Relaxed structures: Im-3m Nb(110) on Pm-3m YAg(110)

9 cells of Nb(110) on 4 of YAg(110), with [1-11] along [1-12]; the film is strained by +3.3% and +3.3% in the plane and −4.8% along its normal. The learned potential PET-MAD placed the film on the substrate, for up to three pairs of terminations. DFT then relaxed up to 6 Å on each side of the interface, with the rest of the substrate held and the rest of the film rigid, and the same atoms of each slab alone.

The interface (Ag20Nb45Y20), relaxed in r2SCAN+rVV10:
85
Lattice="7.22 5.1053 0 -7.22 5.1053 0 0 0 35.84" pbc="T T F"
Y -3.609 5.102 7.125
Y 0.001 5.102 7.125
Y 3.611 5.102 7.125
Y 0.001 10.208 7.125
Ag -1.806 2.549 7.342
Ag 1.804 2.549 7.342
Ag -1.806 7.654 7.342
Ag 1.804 7.654 7.342
Ag -5.414 5.102 9.598
Ag -1.804 5.102 9.598
Ag 1.806 5.102 9.598
Ag 5.416 5.102 9.598
Y -0.001 2.548 9.706
Y -3.611 7.653 9.706
Y -0.001 7.653 9.706
Y 3.609 7.653 9.706
Y 0 0 12.239
Ag -1.805 2.553 12.239
Ag 1.805 2.553 12.239
Y -3.61 5.105 12.239
Y 0 5.105 12.239
Y 3.61 5.105 12.239
Ag -1.805 7.658 12.239
Ag 1.805 7.658 12.239
Ag -5.416 5.105 14.684
Ag -1.784 5.094 14.705
Ag 1.783 5.097 14.687
Y 3.636 7.635 14.737
Y 0.024 2.566 14.794
Ag 5.441 5.072 14.843
Y -3.592 7.638 14.81
Y 0.031 7.652 14.845
Y 0.129 0.199 17.312
Y -3.646 4.787 17.275
Y -0.108 5.023 17.342
Y 3.479 5.266 17.258
Ag -1.782 2.437 17.435
Ag -1.814 7.908 17.373
Ag 2.49 2.399 17.62
Ag 1.352 7.685 17.644
Nb 1.036 2.722 19.911
Nb -1.979 3.896 19.939
Nb -2.737 6.594 19.854
Nb 2.969 7.214 19.903
Nb -0.364 8.329 19.91
Nb -1.236 0.916 19.978
Nb 3.651 4.248 20.014
Nb -5.224 4.996 19.983
Nb 0.554 5.589 20.086
Nb 0.432 0.405 22.136
Nb 2.823 2.112 22.128
Nb 5.261 3.773 22.147
Nb -3.587 4.396 22.133
Nb 4.452 6.642 22.129
Nb 1.265 7.781 22.139
Nb -0.379 3.252 22.157
Nb 2.059 4.936 22.163
Nb -1.17 6.089 22.162
Nb -1.161 0.97 24.362
Nb 1.245 2.671 24.362
Nb -1.963 3.806 24.362
Nb 3.652 4.373 24.362
Nb -5.172 4.941 24.362
Nb 0.443 5.508 24.362
Nb -2.766 6.642 24.362
Nb 2.85 7.21 24.362
Nb -0.359 8.344 24.362
Nb 0.443 0.405 26.616
Nb 2.85 2.107 26.616
Nb -0.359 3.241 26.616
Nb 5.256 3.808 26.616
Nb -3.568 4.376 26.616
Nb 2.047 4.943 26.616
Nb -1.162 6.077 26.616
Nb 4.454 6.645 26.616
Nb 1.245 7.779 26.616
Nb -1.164 0.977 28.741
Nb 1.243 2.679 28.741
Nb -1.966 3.814 28.741
Nb 3.649 4.381 28.741
Nb -5.175 4.948 28.741
Nb 0.44 5.515 28.741
Nb -2.768 6.65 28.741
Nb 2.847 7.217 28.741
Nb -0.362 8.352 28.741

The strained slab of Im-3m Nb(110) alone (Nb45), relaxed in r2SCAN+rVV10:
45
Lattice="7.22 5.1053 0 -7.22 5.1053 0 0 0 22.4" pbc="T T F"
Nb -1.136 0.951 6.826
Nb 1.27 2.65 6.826
Nb -1.942 3.785 6.826
Nb 3.677 4.353 6.827
Nb -5.148 4.921 6.827
Nb 0.465 5.493 6.827
Nb -2.741 6.625 6.825
Nb 2.873 7.192 6.826
Nb -0.337 8.321 6.826
Nb 0.472 0.383 8.975
Nb 2.878 2.085 8.975
Nb -0.33 3.219 8.974
Nb 5.285 3.786 8.976
Nb -3.539 4.355 8.976
Nb 2.076 4.922 8.974
Nb -1.133 6.056 8.975
Nb 4.483 6.623 8.975
Nb 1.274 7.758 8.975
Nb -1.128 0.948 11.203
Nb 1.278 2.65 11.203
Nb -1.931 3.784 11.203
Nb 3.685 4.351 11.203
Nb -5.139 4.919 11.203
Nb 0.476 5.486 11.203
Nb -2.733 6.621 11.203
Nb 2.883 7.188 11.203
Nb -0.326 8.322 11.203
Nb 0.476 0.383 13.457
Nb 2.882 2.085 13.457
Nb -0.326 3.22 13.457
Nb 5.289 3.787 13.457
Nb -3.535 4.354 13.457
Nb 2.08 4.921 13.457
Nb -1.129 6.056 13.457
Nb 4.487 6.623 13.457
Nb 1.278 7.758 13.457
Nb -1.131 0.956 15.581
Nb 1.275 2.657 15.581
Nb -1.933 3.792 15.581
Nb 3.682 4.359 15.581
Nb -5.142 4.926 15.581
Nb 0.473 5.494 15.581
Nb -2.736 6.628 15.581
Nb 2.88 7.195 15.581
Nb -0.329 8.33 15.581
